Relaxed crystal structures

Ca2YFe3O9 (P21/c), relaxed in r2SCAN+U:
{"group": "P2_1/c", "cell": {"a": 9.312, "b": 5.312, "c": 16.334, "beta": 125.85}, "sites": [["Fe", "2a", 0, 0, 0], ["Fe", "2d", 0.5, 0, 0.5], ["Fe", "4e", -0.0038, 0.005, 0.3332], ["Fe", "4e", 0.4985, 0.0001, 0.1686], ["Ca", "4e", 0.2494, 0.4897, 0.0985], ["Ca", "4e", 0.2511, 0.4883, 0.4346], ["Y", "4e", 0.249, 0.487, 0.7695], ["O", "4e", 0.252, 0.5988, 0.2426], ["O", "4e", 0.2437, 0.5789, 0.5739], ["O", "4e", 0.2549, 0.5776, 0.9114], ["O", "4e", 0.0461, 0.1976, 0.1128], ["O", "4e", 0.0406, 0.2142, 0.4472], ["O", "4e", 0.0464, 0.208, 0.7775], ["O", "4e", 0.4482, 0.1961, 0.2504], ["O", "4e", 0.4643, 0.1995, 0.5838], ["O", "4e", 0.4542, 0.2191, 0.916]]}

MnFe2CrO6 (P1), relaxed in r2SCAN+U:
{"group": "P1", "cell": {"a": 5.392, "b": 5.365, "c": 5.485, "alpha": 56.14, "beta": 54.6, "gamma": 55.74}, "sites": [["Fe", "1a", 0.1435, 0.1435, 0.1435], ["Fe", "1a", 0.8622, 0.8575, 0.862], ["Mn", "1a", 0.3518, 0.3434, 0.3536], ["Cr", "1a", 0.6534, 0.6533, 0.6589], ["O", "1a", 0.2566, 0.5534, 0.9294], ["O", "1a", 0.5588, 0.9459, 0.2675], ["O", "1a", 0.9504, 0.2581, 0.5517], ["O", "1a", 0.4559, 0.039, 0.7621], ["O", "1a", 0.7423, 0.4414, 0.058], ["O", "1a", 0.0638, 0.7377, 0.4447]]}

CoFe2TcO6 (R3), relaxed in r2SCAN+U:
{"group": "R3", "cell": {"a": 5.107, "c": 13.838}, "sites": [["Fe", "3a", 0, 0, 0.142], ["Fe", "3a", 0, 0, 0.8551], ["Tc", "3a", 0, 0, 0.3479], ["Co", "3a", 0, 0, 0.6437], ["O", "9b", -0.0137, 0.2924, 0.2514], ["O", "9b", -0.0085, -0.3166, 0.7523]]}

MnFe2GeO6 (R3), relaxed in r2SCAN+U:
{"group": "R3", "cell": {"a": 5.095, "c": 13.541}, "sites": [["Fe", "3a", 0, 0, 0.142], ["Fe", "3a", 0, 0, 0.8566], ["Ge", "3a", 0, 0, 0.3514], ["Mn", "3a", 0, 0, 0.6401], ["O", "9b", -0.0252, 0.2739, 0.2548], ["O", "9b", -0.0268, -0.3339, 0.7523]]}

MnFe2TiO6 (R3), relaxed in r2SCANh:
{"group": "R3", "cell": {"a": 5.088, "c": 13.767}, "sites": [["Fe", "3a", 0, 0, 0.142], ["Fe", "3a", 0, 0, 0.851], ["Ti", "3a", 0, 0, 0.3506], ["Mn", "3a", 0, 0, 0.6347], ["O", "9b", -0.0221, 0.2829, 0.2465], ["O", "9b", -0.0161, -0.3269, 0.747]]}

MnFe2TiO6 (Pna21), relaxed in r2SCAN+U:
{"group": "Pna2_1", "cell": {"a": 5.212, "b": 8.882, "c": 9.741}, "sites": [["Fe", "4a", 0.1606, 0.1555, 0.5807], ["Mn", "4a", 0.6627, 0.0427, 0.7953], ["Ti", "4a", 0.815, 0.1565, 0.3045], ["Fe", "4a", 0.1607, 0.1531, 0.0027], ["O", "4a", 1.0181, 0.3184, 0.4169], ["O", "4a", 0.5138, 0.4824, 0.4307], ["O", "4a", 0.6958, 1.0051, 0.1962], ["O", "4a", 0.1593, 0.1711, 0.1997], ["O", "4a", 0.8423, 0.1811, 0.6617], ["O", "4a", 0.489, 0.1753, 0.9424]]}

MnFe2TiO6 (R-3), relaxed in r2SCAN+U:
{"group": "R-3", "cell": {"a": 5.123, "c": 27.794}, "sites": [["Mn", "6c", 0, 0, 0.0681], ["Ti", "6c", 0, 0, 0.1771], ["Fe", "6c", 0, 0, 0.322], ["Fe", "6c", 0, 0, 0.4233], ["O", "18f", -0.3073, 0.0118, 0.128], ["O", "18f", 0.2835, -0.0219, 0.3758]]}
